Relaxed structures: Ca3Y on amorphous HfO2

The learned potential PET-MAD made the oxide and the electrode by melting and quenching. DFT then relaxed the atoms toward forces of 0.1 eV/Å.

A periodic stack of oxide and electrode (Ca23Hf42O84Y7), relaxed in r2SCAN:
156
Lattice="10.5 0 0 0 10.5 0 0 0 25.9564" pbc="T T T"
O 5.46 3.442 0.158
Hf 1.267 0.116 0.301
Hf 0.852 3.694 0.289
O 6.785 5.474 0.302
O 0.545 8.737 0.281
O 9.473 6.861 0.438
O 7.391 8.626 0.353
O 8.72 0.221 0.48
O 3.161 7.121 0.623
Hf 4.709 5.38 0.67
Hf 7.787 3.749 0.921
Hf 1.052 6.835 0.976
O 5.571 0.911 1.201
Hf 3.839 2.437 1.168
Hf 7.659 6.956 1.346
O 2.598 9.717 1.67
O 9.687 3.1 1.83
O 0.839 5.056 1.839
Hf 4.245 8.623 1.841
O 1.875 2.674 1.857
O 5.524 6.929 2.061
O 0.455 0.284 2.232
Hf 9.155 1.125 2.266
O 4.233 4.281 2.261
O 7.413 2.383 2.462
O 7.452 4.979 2.704
O 0.726 7.511 2.882
O 4.139 1.856 3.09
Hf 6.019 1.064 3.232
O 7.861 10.425 3.225
O 8.117 7.487 3.289
O 5.097 9.705 3.253
Hf 1.385 9.416 3.418
Hf 0.781 3.477 3.575
O 3.207 8.04 3.741
Hf 6.329 6.367 4.046
O 9.545 2.133 4.23
Hf 3.913 3.62 4.193
O 2.174 4.798 4.312
Hf 9.897 6.865 4.341
Hf 7.993 3.641 4.36
O 9.799 4.842 4.364
O 5.997 2.855 4.534
O 10.152 9.229 4.451
O 4.611 5.59 4.692
O 2.474 10.302 4.845
Hf 7.981 9.321 4.946
Hf 2.873 6.571 5.153
O 6.224 8.06 5.184
O 6.299 0.199 5.255
Hf 4.449 9.438 5.253
O 7.31 5.294 5.35
O 0.933 6.873 5.69
O 0.802 2.946 5.916
O 8.824 7.629 5.888
Hf 2.389 1.541 6.019
O 3.918 2.978 6.247
O 7.886 2.71 6.312
Hf 5.688 1.858 6.399
O 3.657 8.004 6.398
Hf 9.73 1.699 6.458
O 8.723 10.363 6.523
O 4.179 0.462 6.594
Ca 0.163 8.87 6.752
O 0.856 0.561 7.036
Ca 0.625 4.875 7.147
Ca 7.282 6.623 7.199
Y 7.615 3.235 8.632
Ca 3.624 7.767 8.592
Ca 4.006 3.724 8.668
Ca 7.892 10.154 8.749
Ca 1.251 0.505 9.331
Ca 10.193 7.32 10.197
Y 10.142 3.394 10.707
Ca 6.558 6.561 10.864
Ca 5.145 0.097 11.163
Ca 2.666 5.523 11.511
Ca 9.225 0.061 12.485
Y 2.381 2.043 12.466
Ca 6.549 3.211 12.768
Ca 2.283 8.851 13.306
Ca 9.556 6.41 13.809
Ca 6.039 8.231 14.355
Ca 3.593 4.951 14.911
Y 4.083 1.159 15.194
Ca 0.277 3.011 15.248
Ca 7.734 0.887 15.975
Ca 7.109 4.68 16.51
Y 0.898 10.163 16.699
Y 0.737 6.479 17.323
Ca 8.31 8.111 17.7
Ca 4.082 7.665 17.866
Ca 2.979 3.324 18.332
O 9.785 6.724 18.926
O 1.21 0.106 18.979
O 2.001 7.139 19.012
Y 9.902 1.709 19.132
O 4.077 1.611 19.501
O 3.658 5.031 19.601
Hf 0.527 8.685 19.608
O 1.401 2.539 20.046
O 6.378 3.412 20.045
Hf 5.598 5.251 19.992
O 4.417 7.611 20.166
Hf 2.478 0.875 20.449
O 8.026 1.238 20.372
O 9.618 3.516 20.434
Hf 5.886 1.428 20.529
O 6.201 9.863 20.595
Hf 2.743 6.426 20.817
Hf 9.266 6.627 20.825
Hf 8.364 9.663 20.897
O 7.455 5.503 21.053
O 2.49 9.301 21.074
O 0.727 7.271 21.244
Hf 4.625 9.05 21.483
O 10.324 9.887 21.466
Hf 7.985 3.505 21.584
O 4.26 0.591 21.816
O 4.94 5.776 21.838
O 7.826 7.856 21.756
Hf 0.649 3.295 21.919
O 2.096 4.749 21.883
O 1.84 1.521 22.339
O 6.504 2.178 22.305
O 9.729 5.108 22.402
O 9.385 2.414 22.807
Hf 6.637 6.478 22.818
Hf 1.092 8.876 22.752
O 2.671 7.136 23.021
O 5.349 8.207 23.165
O 7.122 4.482 23.387
O 3.994 3.179 23.576
Hf 3.381 1.186 23.668
O 10.327 7.699 23.757
Hf 2.737 4.871 23.86
O 2.768 9.605 23.913
O 1.18 3.564 23.994
Hf 5.973 2.964 24.116
O 8.014 10.167 24.09
Hf 9.632 5.751 24.287
O 7.998 6.961 24.277
O 0.154 10.23 24.303
O 5.315 0.95 24.354
Hf 9.255 1.303 24.445
Hf 3.87 7.928 24.545
O 4.516 5.962 24.609
O 1.101 5.772 25.127
Hf 9.197 8.737 25.145
O 7.546 2.187 25.292
O 9.332 4.222 25.558
O 2.885 1.25 25.657
Hf 6.55 10.474 25.67
O 0.197 1.784 25.792
O 2.981 4.158 25.921
O 4.906 9.07 25.899

A periodic stack of oxide and electrode (Ca23Hf42O84Y7), relaxed in r2SCAN:
156
Lattice="10.5 0 0 0 10.5 0 0 0 25.4097" pbc="T T T"
Hf 7.741 3.903 0.097
Hf 2.639 8.493 0.106
Hf 10.318 5.951 0.238
Hf 7.81 9.09 0.227
Hf 5.437 6.463 0.384
O 9.276 7.664 0.621
O 1.535 10.204 0.551
O 4.173 4.642 1.007
O 4.091 9.809 0.985
O 1.715 2.272 1.071
O 1.228 7.42 1.242
O 6.633 0.179 1.264
O 1.333 4.875 1.349
O 6.929 5.421 1.266
O 9.347 4.566 1.39
O 6.328 8.056 1.362
O 3.761 7.233 1.457
O 4.287 1.782 1.584
O 9.732 1.837 1.598
O 8.848 9.755 1.955
Hf 2.599 0.53 2.151
O 6.932 2.99 2.245
Hf 8.057 1.123 2.508
Hf 0.406 3.305 2.523
Hf 4.833 3.451 2.616
Hf 2.45 6.232 2.644
Hf 10.146 8.303 2.575
Hf 5.577 9.393 2.698
O 1.171 9.65 3.043
Hf 7.68 5.182 3.172
O 2.751 4.258 3.285
O 8.676 6.92 3.322
O 5.574 5.141 3.512
O 1.707 1.649 3.589
O 3.881 10.098 3.567
O 9.123 3.928 3.827
O 0.81 6.721 3.76
O 6.931 0.03 3.851
O 5.559 8.114 4.221
O 9.283 1.213 4.301
O 4.437 2.525 4.376
O 3.24 7.072 4.439
O 9.621 9.042 4.516
Hf 0.602 0.085 4.786
Hf 2.356 3.219 5.06
O 7.235 5.913 5.271
Hf 5.059 6.045 5.317
Hf 8.696 7.35 5.397
Hf 4.058 9.091 5.385
Hf 9.863 3.093 5.499
Hf 7.995 0.176 5.652
Hf 1.664 6.361 5.72
O 3.25 5.054 5.865
O 2.192 9.889 5.892
O 0.933 1.858 5.973
O 7.359 2.056 6.048
O 0.813 4.533 6
Hf 5.302 2.103 6.151
O 5.275 10.482 6.235
O 5.461 4.192 6.411
O 7.867 8.797 6.52
O 10.324 7.123 6.551
O 4.718 7.584 6.669
O 3.333 2.358 6.786
Ca 7.426 4.44 7.226
Y 1.936 0.89 7.694
Ca 3.784 4.298 8.024
Ca 6.078 8.878 8.021
Y 10.482 5.311 8.176
Y 9.723 8.776 8.189
Ca 8.873 1.941 9.396
Ca 2.801 7.6 9.356
Ca 7.125 5.706 10.639
Ca 4.859 1.234 10.66
Ca 1.911 3.71 11.142
Ca 1.039 10.421 11.276
Ca 7.762 9.473 11.61
Ca 0.028 6.857 12.098
Ca 3.952 8.113 13.148
Ca 5.482 3.903 13.682
Ca 9.359 3.18 13.787
Ca 2.541 1.481 14.271
Ca 7.535 6.88 14.532
Ca 6.132 0.392 14.812
Ca 2.231 4.995 14.761
Ca 10.012 9.884 15.281
Y 0.1 6.562 16.833
Y 2.582 9.601 16.9
Ca 4.439 6.746 17.065
O 0.463 8.716 17.155
Y 0.38 2.588 17.638
Ca 7.462 4.212 17.672
Ca 4.288 2.637 17.843
Ca 7.285 9.016 17.753
O 2.175 3.003 18.942
O 0.276 5.822 18.861
O 9.09 2.861 19.079
Hf 0.139 9.252 19.095
O 2.253 9.501 19.189
O 4.167 0.725 19.39
O 6.173 2.993 19.444
O 3.809 6.914 19.368
O 6.061 7.989 19.435
O 8.869 8.14 19.432
O 7.233 0.024 19.499
Y 2.355 5.136 19.543
O 7.732 5.47 19.641
Hf 2.116 1.136 19.948
Hf 4.085 8.961 19.856
Hf 8.989 0.967 20.047
Hf 5.597 6.056 20.112
Hf 9.709 6.412 20.485
Hf 5.825 1.301 20.551
Hf 7.845 3.542 20.693
O 0.4 0.057 20.77
O 0.59 7.93 20.783
Hf 7.415 8.786 20.864
O 3.986 5.235 21.358
O 5.482 9.806 21.359
O 1.489 2.499 21.536
O 1.167 5.367 21.547
O 4.169 2.257 21.658
O 6.455 4.859 21.717
O 9.281 2.3 21.818
O 9.137 4.876 21.824
O 3.28 8.142 21.824
O 8.198 10.409 21.846
O 6.081 7.382 21.901
O 8.624 7.476 21.979
Hf 1.433 9.28 22.092
O 6.611 2.381 22.233
Hf 0.196 3.615 22.602
Hf 4.958 3.841 22.721
Hf 2.525 6.295 22.767
Hf 2.735 1.43 22.91
Hf 7.511 6.13 23.004
Hf 5.146 8.783 23.156
O 1.041 0.243 23.443
Hf 8.06 1.303 23.356
O 3.512 4.864 23.778
O 1.588 7.913 23.787
O 3.845 10.309 23.84
O 1.431 2.639 24.052
O 6.456 10.115 24.12
O 1.082 5.182 24.196
O 4.071 2.451 24.327
O 9.363 2.728 24.299
O 6.22 4.834 24.279
O 4.114 7.441 24.34
O 8.785 5.398 24.422
O 6.782 7.533 24.375
O 9.044 0.074 24.744
O 6.834 2.16 24.904
Hf 0.282 1.183 25.173
Hf 5.137 0.891 25.275
Hf 2.564 3.887 25.321
